Relaxed structures: ScCo2C

One point defect at a time was put into ScCo2C: C vacancy; Co vacancy. The perfect cell has 36 atoms. Its lattice was held, and the atoms relaxed.

A neutral C vacancy in ScCo2C (P6222), 36-atom cell, spin-polarized, relaxed in r2SCAN (doubtful):
{"group": "C2", "cell": {"a": 14.097, "b": 8.139, "c": 8.46, "beta": 123.74}, "sites": [["C", "4c", 0.0328, 0.2463, 0.8403], ["C", "4c", 0.1398, 0.7525, 0.1627], ["C", "4c", 0.1662, 0.4973, 0.4909], ["C", "4c", 0.1899, 0.7507, 0.8212], ["Co", "2a", 0, 0.1439, 0], ["Co", "2a", 0, 0.8508, 0], ["Co", "4c", 0.0156, 0.4255, 0.3238], ["Co", "4c", 0.0314, 0.0795, 0.3544], ["Co", "4c", 0.1208, 0.5796, 0.6473], ["Co", "4c", 0.128, 0.9247, 0.6376], ["Co", "4c", 0.162, 0.6478, 0.9879], ["Co", "4c", 0.171, 0.3527, 0.0161], ["Co", "4c", 0.1865, 0.9246, 0.3397], ["Co", "4c", 0.2076, 0.5701, 0.3256], ["Sc", "2a", 0, 0.4972, 0], ["Sc", "4c", 0.031, 0.745, 0.3253], ["Sc", "4c", 0.1431, 0.2612, 0.6738], ["Sc", "4c", 0.1672, 0.0006, 0.9969], ["Sc", "4c", 0.193, 0.2461, 0.3325]]}

A neutral C vacancy in ScCo2C (P6222), 36-atom cell, spin-polarized, relaxed in PBEsol:
{"group": "C2", "cell": {"a": 14.065, "b": 8.12, "c": 8.394, "beta": 123.95}, "sites": [["C", "4c", 0.0339, 0.248, 0.8399], ["C", "4c", 0.141, 0.7492, 0.1674], ["C", "4c", 0.1678, 0.4985, 0.4965], ["C", "4c", 0.1878, 0.7529, 0.8205], ["Co", "2a", 0, 0.1433, 0], ["Co", "2a", 0, 0.8475, 0], ["Co", "4c", 0.0181, 0.423, 0.3293], ["Co", "4c", 0.0328, 0.0816, 0.3428], ["Co", "4c", 0.1237, 0.9244, 0.6405], ["Co", "4c", 0.1241, 0.5758, 0.6557], ["Co", "4c", 0.1635, 0.65, 0.992], ["Co", "4c", 0.1721, 0.354, 0.0129], ["Co", "4c", 0.1821, 0.9287, 0.3336], ["Co", "4c", 0.2099, 0.5684, 0.3325], ["Sc", "2a", 0, 0.496, 0], ["Sc", "4c", 0.0312, 0.7444, 0.3286], ["Sc", "4c", 0.1429, 0.257, 0.671], ["Sc", "4c", 0.1648, 0.0014, 0.9922], ["Sc", "4c", 0.1965, 0.2491, 0.3331]]}

A neutral Co vacancy in ScCo2C (P6222), 36-atom cell, relaxed in r2SCAN:
{"group": "C2", "cell": {"a": 14.097, "b": 8.139, "c": 8.46, "beta": 123.74}, "sites": [["C", "2b", 0, 0.9987, 0.5], ["C", "4c", 0.0259, 0.2497, 0.8281], ["C", "4c", 0.155, 0.753, 0.1727], ["C", "4c", 0.1672, 0.501, 0.5028], ["C", "4c", 0.1931, 0.7507, 0.835], ["Co", "2a", 0, 0.1592, 0], ["Co", "4c", 0.0197, 0.4303, 0.3336], ["Co", "4c", 0.0389, 0.0744, 0.3372], ["Co", "4c", 0.1297, 0.5753, 0.6672], ["Co", "4c", 0.1484, 0.9268, 0.6707], ["Co", "4c", 0.1664, 0.3496, 0.9982], ["Co", "4c", 0.1714, 0.6425, 0.0041], ["Co", "4c", 0.1839, 0.9244, 0.3297], ["Co", "4c", 0.2003, 0.5745, 0.3302], ["Sc", "2a", 0, 0.4971, 0], ["Sc", "4c", 0.0263, 0.7532, 0.3298], ["Sc", "4c", 0.1361, 0.2496, 0.6669], ["Sc", "4c", 0.1584, 0.9909, 0.0033], ["Sc", "4c", 0.1954, 0.2505, 0.3342]]}

A neutral Co vacancy in ScCo2C (P6222), 36-atom cell, relaxed in PBEsol:
{"group": "C2", "cell": {"a": 14.065, "b": 8.12, "c": 8.394, "beta": 123.95}, "sites": [["C", "2b", 0, 0.9986, 0.5], ["C", "4c", 0.0267, 0.2484, 0.8302], ["C", "4c", 0.1539, 0.7546, 0.1713], ["C", "4c", 0.1666, 0.5006, 0.5008], ["C", "4c", 0.1924, 0.7504, 0.8331], ["Co", "2a", 0, 0.152, 0], ["Co", "4c", 0.0186, 0.4304, 0.3304], ["Co", "4c", 0.0392, 0.0747, 0.3374], ["Co", "4c", 0.1274, 0.5758, 0.6636], ["Co", "4c", 0.149, 0.9277, 0.6699], ["Co", "4c", 0.167, 0.3492, 0.0001], ["Co", "4c", 0.17, 0.642, 0.0023], ["Co", "4c", 0.1842, 0.9261, 0.3301], ["Co", "4c", 0.2006, 0.5746, 0.3288], ["Sc", "2a", 0, 0.4944, 0], ["Sc", "4c", 0.0262, 0.7542, 0.3277], ["Sc", "4c", 0.1363, 0.2506, 0.6668], ["Sc", "4c", 0.1603, 0.9915, 0.0034], ["Sc", "4c", 0.1958, 0.2503, 0.335]]}
